Relaxed structures from a DFT study of SF6 adsorbed on bare AlN(10-10)

They can include metastable forms and reference structures, such as a clean host or a free molecule. Learned potentials proposed many of the starting structures, and made any amorphous part.

A slab (Al48F6N48S), relaxed in r2SCAN+rVV10 with the first 48 atoms held:
103
Lattice="10.556 0 0 -4.6852 8.7729 0 0 0 30" pbc="T T F"
N 8.3 0.931 5.001
N 0.482 2.393 5
N 3.22 3.856 5
N 5.958 5.318 5
N -1.861 6.78 5
N 0.877 8.242 5
Al 1.306 0.851 5.201
Al 4.044 2.313 5.201
Al 6.782 3.775 5.202
Al -1.037 5.237 5.201
Al 1.701 6.699 5.201
Al 4.439 8.161 5.201
Al 6.656 0.716 5.763
N 3.024 0.928 5.84
Al -1.162 2.178 5.763
N 5.762 2.39 5.841
Al 1.576 3.64 5.763
N -2.057 3.853 5.841
Al 4.313 5.102 5.763
N 0.681 5.315 5.84
Al -3.505 6.564 5.763
N 3.419 6.777 5.84
Al -0.767 8.026 5.763
N -4.399 8.239 5.84
N 6.92 0.221 7.64
N -0.898 1.683 7.64
N 1.84 3.146 7.64
N 4.577 4.608 7.64
N -3.241 6.07 7.64
N -0.503 7.532 7.64
Al -0.009 0.019 7.68
Al 2.728 1.482 7.68
Al 5.466 2.944 7.681
Al -2.352 4.406 7.681
Al 0.386 5.868 7.68
Al 3.123 7.33 7.68
Al 5.277 0.003 8.512
N 1.644 0.218 8.535
Al 8.015 1.465 8.512
N 4.381 1.681 8.535
Al 0.197 2.927 8.512
N 7.119 3.143 8.536
Al 2.934 4.389 8.512
N -0.699 4.605 8.535
Al 5.673 5.851 8.512
N 2.038 6.067 8.535
Al -2.146 7.314 8.512
N 4.777 7.529 8.535
Al 1.369 0.733 10.346
N 8.29 0.948 10.321
Al 4.106 2.195 10.346
N 0.473 2.411 10.322
Al 6.843 3.661 10.347
N 3.211 3.874 10.321
Al -0.975 5.122 10.345
N 5.951 5.339 10.326
Al 1.762 6.584 10.346
N -1.87 6.797 10.321
Al 4.502 8.044 10.345
N 0.864 8.26 10.324
Al 6.636 0.75 11.173
N 3.012 0.952 11.215
Al -1.182 2.213 11.172
N 5.749 2.415 11.219
Al 1.557 3.676 11.173
N -2.07 3.877 11.218
Al 4.296 5.138 11.173
N 0.668 5.339 11.219
Al -3.516 6.602 11.186
N 3.405 6.8 11.219
Al -0.791 8.058 11.184
N -4.413 8.262 11.215
N 6.932 0.198 13.013
N 9.667 1.658 13.008
N 1.856 3.124 13.008
N 4.59 4.585 13.014
N -3.221 6.055 13.026
N -0.498 7.508 13.019
Al 2.743 1.445 13.089
Al 5.483 2.91 13.095
Al -2.332 4.375 13.092
Al 0.4 5.834 13.096
Al 3.141 7.298 13.096
Al -4.673 8.76 13.089
Al 5.212 0.119 13.644
Al 7.951 1.584 13.645
Al 0.139 3.036 13.643
Al 2.871 4.509 13.647
Al 5.611 5.972 13.642
Al -2.204 7.432 13.719
N 1.647 0.212 13.855
N 4.389 1.662 13.86
N 7.129 3.126 13.861
N -0.685 4.576 13.86
N 2.046 6.051 13.863
N 4.786 7.513 13.861
F -1.67 6.896 15.705
F 7.49 5.199 16.221
F -3.621 7.271 16.761
S -2.404 6.337 17.074
F -1.157 5.432 17.315
F -1.713 7.502 17.859
F -3.088 5.814 18.376

A slab (Al48F6N48S), relaxed in r2SCAN+rVV10 with the first 48 atoms held:
103
Lattice="10.556 0 0 -4.6852 8.7729 0 0 0 30" pbc="T T F"
N 8.3 0.931 5.001
N 0.482 2.393 5
N 3.22 3.856 5
N 5.958 5.318 5
N -1.861 6.78 5
N 0.877 8.242 5
Al 1.306 0.851 5.201
Al 4.044 2.313 5.201
Al 6.782 3.775 5.202
Al -1.037 5.237 5.201
Al 1.701 6.699 5.201
Al 4.439 8.161 5.201
Al 6.656 0.716 5.763
N 3.024 0.928 5.84
Al -1.162 2.178 5.763
N 5.762 2.39 5.841
Al 1.576 3.64 5.763
N -2.057 3.853 5.841
Al 4.313 5.102 5.763
N 0.681 5.315 5.84
Al -3.505 6.564 5.763
N 3.419 6.777 5.84
Al -0.767 8.026 5.763
N -4.399 8.239 5.84
N 6.92 0.221 7.64
N -0.898 1.683 7.64
N 1.84 3.146 7.64
N 4.577 4.608 7.64
N -3.241 6.07 7.64
N -0.503 7.532 7.64
Al -0.009 0.019 7.68
Al 2.728 1.482 7.68
Al 5.466 2.944 7.681
Al -2.352 4.406 7.681
Al 0.386 5.868 7.68
Al 3.123 7.33 7.68
Al 5.277 0.003 8.512
N 1.644 0.218 8.535
Al 8.015 1.465 8.512
N 4.381 1.681 8.535
Al 0.197 2.927 8.512
N 7.119 3.143 8.536
Al 2.934 4.389 8.512
N -0.699 4.605 8.535
Al 5.673 5.851 8.512
N 2.038 6.067 8.535
Al -2.146 7.314 8.512
N 4.777 7.529 8.535
Al 1.369 0.733 10.347
N 8.29 0.948 10.321
Al 4.106 2.195 10.346
N 0.473 2.411 10.322
Al 6.843 3.66 10.347
N 3.211 3.874 10.321
Al -0.976 5.122 10.346
N 5.95 5.338 10.324
Al 1.762 6.585 10.346
N -1.87 6.797 10.321
Al 4.502 8.044 10.345
N 0.864 8.259 10.325
Al 6.636 0.75 11.173
N 3.013 0.952 11.216
Al -1.182 2.213 11.173
N 5.75 2.414 11.22
Al 1.558 3.676 11.173
N -2.069 3.877 11.219
Al 4.296 5.138 11.173
N 0.668 5.339 11.217
Al -3.518 6.601 11.184
N 3.405 6.801 11.218
Al -0.792 8.057 11.186
N -4.413 8.262 11.215
N 6.932 0.198 13.014
N 9.667 1.658 13.009
N 1.856 3.124 13.008
N 4.591 4.585 13.013
N -3.224 6.053 13.02
N -0.501 7.507 13.025
Al 2.743 1.445 13.09
Al 5.483 2.911 13.097
Al -2.332 4.376 13.096
Al 0.401 5.834 13.092
Al 3.142 7.297 13.095
Al -4.673 8.76 13.09
Al 5.211 0.12 13.643
Al 7.951 1.585 13.648
Al 0.139 3.036 13.644
Al 2.872 4.508 13.645
Al 5.612 5.971 13.645
Al -2.211 7.428 13.718
N 1.647 0.212 13.856
N 4.389 1.663 13.862
N 7.129 3.127 13.864
N -0.682 4.577 13.861
N 2.047 6.05 13.861
N 4.787 7.512 13.86
F -2.055 6.688 15.71
F 0.132 6.953 16.203
F -1.314 8.523 16.779
S -1.174 6.992 17.072
F -1.073 5.452 17.294
F -2.518 7.022 17.873
F -0.35 7.275 18.367

A slab (Al48F6N48S), relaxed in r2SCAN+rVV10 with the first 48 atoms held:
103
Lattice="10.556 0 0 -4.6852 8.7729 0 0 0 30" pbc="T T F"
N 8.3 0.931 5.001
N 0.482 2.393 5
N 3.22 3.856 5
N 5.958 5.318 5
N -1.861 6.78 5
N 0.877 8.242 5
Al 1.306 0.851 5.201
Al 4.044 2.313 5.201
Al 6.782 3.775 5.202
Al -1.037 5.237 5.201
Al 1.701 6.699 5.201
Al 4.439 8.161 5.201
Al 6.656 0.716 5.763
N 3.024 0.928 5.84
Al -1.162 2.178 5.763
N 5.762 2.39 5.841
Al 1.576 3.64 5.763
N -2.057 3.853 5.841
Al 4.313 5.102 5.763
N 0.681 5.315 5.84
Al -3.505 6.564 5.763
N 3.419 6.777 5.84
Al -0.767 8.026 5.763
N -4.399 8.239 5.84
N 6.92 0.221 7.64
N -0.898 1.683 7.64
N 1.84 3.146 7.64
N 4.577 4.608 7.64
N -3.241 6.07 7.64
N -0.503 7.532 7.64
Al -0.009 0.019 7.68
Al 2.728 1.482 7.68
Al 5.466 2.944 7.681
Al -2.352 4.406 7.681
Al 0.386 5.868 7.68
Al 3.123 7.33 7.68
Al 5.277 0.003 8.512
N 1.644 0.218 8.535
Al 8.015 1.465 8.512
N 4.381 1.681 8.535
Al 0.197 2.927 8.512
N 7.119 3.143 8.536
Al 2.934 4.389 8.512
N -0.699 4.605 8.535
Al 5.673 5.851 8.512
N 2.038 6.067 8.535
Al -2.146 7.314 8.512
N 4.777 7.529 8.535
Al 1.367 0.735 10.346
N 8.292 0.952 10.324
Al 4.104 2.198 10.346
N 0.473 2.41 10.322
Al 6.844 3.658 10.347
N 3.206 3.873 10.325
Al -0.974 5.119 10.347
N 5.947 5.335 10.322
Al 1.763 6.582 10.346
N -1.87 6.798 10.322
Al 4.501 8.047 10.345
N 0.869 8.26 10.321
Al 6.638 0.752 11.173
N 3.011 0.953 11.218
Al -1.175 2.215 11.184
N 5.747 2.414 11.22
Al 1.551 3.67 11.187
N -2.07 3.876 11.217
Al 4.293 5.137 11.173
N 0.67 5.338 11.216
Al -3.525 6.599 11.173
N 3.407 6.802 11.218
Al -0.785 8.062 11.172
N -4.412 8.263 11.217
N 6.932 0.2 13.012
N -0.881 1.667 13.02
N 1.842 3.121 13.027
N 4.588 4.585 13.015
N 7.324 6.044 13.009
N -0.487 7.511 13.008
Al 2.743 1.448 13.093
Al 5.484 2.911 13.097
Al -2.329 4.374 13.092
Al 0.4 5.833 13.09
Al 3.14 7.299 13.094
Al -4.675 8.762 13.094
Al 5.214 0.122 13.646
Al 7.955 1.585 13.645
Al 2.867 4.509 13.642
Al 5.608 5.972 13.647
Al -2.204 7.422 13.642
Al 0.132 3.042 13.718
N 1.659 0.19 13.856
N 4.388 1.664 13.866
N 7.13 3.126 13.862
N -0.694 4.599 13.86
N 2.047 6.053 13.858
N 4.785 7.515 13.862
F 0.307 2.28 15.705
F 1.669 3.962 16.352
F 2.337 1.864 16.571
S 1.115 2.681 17.085
F -0.143 3.496 17.531
F 0.519 1.396 17.745
F 1.867 3.064 18.398

A slab (Al48F6N48S), relaxed in r2SCAN+rVV10 with the first 48 atoms held:
103
Lattice="10.556 0 0 -4.6852 8.7729 0 0 0 30" pbc="T T F"
N 8.3 0.931 5.001
N 0.482 2.393 5
N 3.22 3.856 5
N 5.958 5.318 5
N -1.861 6.78 5
N 0.877 8.242 5
Al 1.306 0.851 5.201
Al 4.044 2.313 5.201
Al 6.782 3.775 5.202
Al -1.037 5.237 5.201
Al 1.701 6.699 5.201
Al 4.439 8.161 5.201
Al 6.656 0.716 5.763
N 3.024 0.928 5.84
Al -1.162 2.178 5.763
N 5.762 2.39 5.841
Al 1.576 3.64 5.763
N -2.057 3.853 5.841
Al 4.313 5.102 5.763
N 0.681 5.315 5.84
Al -3.505 6.564 5.763
N 3.419 6.777 5.84
Al -0.767 8.026 5.763
N -4.399 8.239 5.84
N 6.92 0.221 7.64
N -0.898 1.683 7.64
N 1.84 3.146 7.64
N 4.577 4.608 7.64
N -3.241 6.07 7.64
N -0.503 7.532 7.64
Al -0.009 0.019 7.68
Al 2.728 1.482 7.68
Al 5.466 2.944 7.681
Al -2.352 4.406 7.681
Al 0.386 5.868 7.68
Al 3.123 7.33 7.68
Al 5.277 0.003 8.512
N 1.644 0.218 8.535
Al 8.015 1.465 8.512
N 4.381 1.681 8.535
Al 0.197 2.927 8.512
N 7.119 3.143 8.536
Al 2.934 4.389 8.512
N -0.699 4.605 8.535
Al 5.673 5.851 8.512
N 2.038 6.067 8.535
Al -2.146 7.314 8.512
N 4.777 7.529 8.535
Al 1.369 0.733 10.347
N 8.29 0.948 10.321
Al 4.106 2.195 10.346
N 0.473 2.411 10.322
Al 6.843 3.66 10.347
N 3.211 3.874 10.322
Al -0.975 5.121 10.346
N 5.95 5.338 10.324
Al 1.762 6.584 10.346
N -1.87 6.797 10.321
Al 4.502 8.044 10.346
N 0.864 8.26 10.325
Al 6.637 0.75 11.173
N 3.012 0.952 11.216
Al -1.182 2.212 11.173
N 5.749 2.414 11.22
Al 1.557 3.676 11.174
N -2.07 3.876 11.218
Al 4.295 5.138 11.173
N 0.669 5.339 11.218
Al -3.518 6.601 11.184
N 3.406 6.801 11.22
Al -0.791 8.057 11.184
N -4.413 8.262 11.216
N 6.933 0.199 13.014
N 9.668 1.657 13.01
N 1.856 3.123 13.01
N 4.589 4.585 13.014
N -3.224 6.053 13.019
N -0.499 7.508 13.021
Al 2.743 1.443 13.091
Al 5.482 2.91 13.096
Al -2.334 4.375 13.094
Al 0.401 5.836 13.095
Al 3.142 7.298 13.097
Al -4.671 8.759 13.091
Al 5.212 0.12 13.643
Al 7.951 1.585 13.647
Al 0.138 3.037 13.644
Al 2.87 4.509 13.647
Al 5.612 5.97 13.643
Al -2.206 7.425 13.717
N 1.649 0.208 13.859
N 4.389 1.662 13.863
N 7.128 3.128 13.863
N -0.685 4.578 13.855
N 2.046 6.051 13.864
N 4.788 7.512 13.863
F -1.871 6.709 15.688
F -1.494 8.678 16.723
F -3.5 7.745 16.853
S -2.048 7.304 17.219
F -0.586 6.826 17.513
F -2.584 5.895 17.642
F -2.205 7.844 18.675

A slab (Al48F6N48S), relaxed in r2SCAN+rVV10 with the first 48 atoms held:
103
Lattice="10.556 0 0 -4.6852 8.7729 0 0 0 30" pbc="T T F"
N 8.3 0.931 5.001
N 0.482 2.393 5
N 3.22 3.856 5
N 5.958 5.318 5
N -1.861 6.78 5
N 0.877 8.242 5
Al 1.306 0.851 5.201
Al 4.044 2.313 5.201
Al 6.782 3.775 5.202
Al -1.037 5.237 5.201
Al 1.701 6.699 5.201
Al 4.439 8.161 5.201
Al 6.656 0.716 5.763
N 3.024 0.928 5.84
Al -1.162 2.178 5.763
N 5.762 2.39 5.841
Al 1.576 3.64 5.763
N -2.057 3.853 5.841
Al 4.313 5.102 5.763
N 0.681 5.315 5.84
Al -3.505 6.564 5.763
N 3.419 6.777 5.84
Al -0.767 8.026 5.763
N -4.399 8.239 5.84
N 6.92 0.221 7.64
N -0.898 1.683 7.64
N 1.84 3.146 7.64
N 4.577 4.608 7.64
N -3.241 6.07 7.64
N -0.503 7.532 7.64
Al -0.009 0.019 7.68
Al 2.728 1.482 7.68
Al 5.466 2.944 7.681
Al -2.352 4.406 7.681
Al 0.386 5.868 7.68
Al 3.123 7.33 7.68
Al 5.277 0.003 8.512
N 1.644 0.218 8.535
Al 8.015 1.465 8.512
N 4.381 1.681 8.535
Al 0.197 2.927 8.512
N 7.119 3.143 8.536
Al 2.934 4.389 8.512
N -0.699 4.605 8.535
Al 5.673 5.851 8.512
N 2.038 6.067 8.535
Al -2.146 7.314 8.512
N 4.777 7.529 8.535
Al 1.365 0.734 10.347
N 8.267 0.954 10.336
Al 4.101 2.206 10.329
N 0.468 2.4 10.321
Al 6.849 3.654 10.34
N 3.211 3.87 10.31
Al -1 5.119 10.323
N 5.943 5.327 10.337
Al 1.757 6.601 10.326
N -1.868 6.816 10.322
Al 4.511 8.07 10.333
N 0.871 8.277 10.327
N 0.665 5.315 11.141
Al 9.363 2.196 11.219
N 5.72 2.406 11.238
Al 1.559 3.667 11.165
N 8.479 3.876 11.215
Al 4.271 5.139 11.185
Al -3.518 6.601 11.19
N 3.415 6.807 11.166
Al -0.755 8.062 11.214
N -4.4 8.269 11.226
Al 6.636 0.727 11.285
N 3.036 0.979 11.268
Al 0.315 5.741 12.935
Al 2.606 1.485 13.033
N 9.656 1.656 13.021
Al 5.57 3.057 12.969
N 1.846 3.185 13.001
N 4.5 4.604 13.038
N -3.205 6.046 13.026
Al 3.245 7.345 12.978
N -0.493 7.464 12.972
Al 0.008 0.002 13.123
N 6.928 0.201 13.084
Al 8.219 4.347 13.102
Al 0.127 3.007 13.686
Al 5.633 5.932 13.652
N 1.929 6.248 13.736
Al -2.164 7.427 13.676
N -0.69 4.555 13.844
N 4.831 7.47 13.82
N 1.689 0.212 13.886
N 7.093 3.135 13.861
Al 2.764 4.606 13.899
Al 7.984 1.523 13.965
Al 1.007 7.906 14.008
N 4.366 1.944 14.222
F 8.367 1.102 15.544
F 2.763 4.019 15.485
F 0.346 8.21 15.527
S 4.711 2.168 15.6
F 5.023 3.557 16.136
F 5.937 1.55 16.22
F 3.696 1.731 16.625
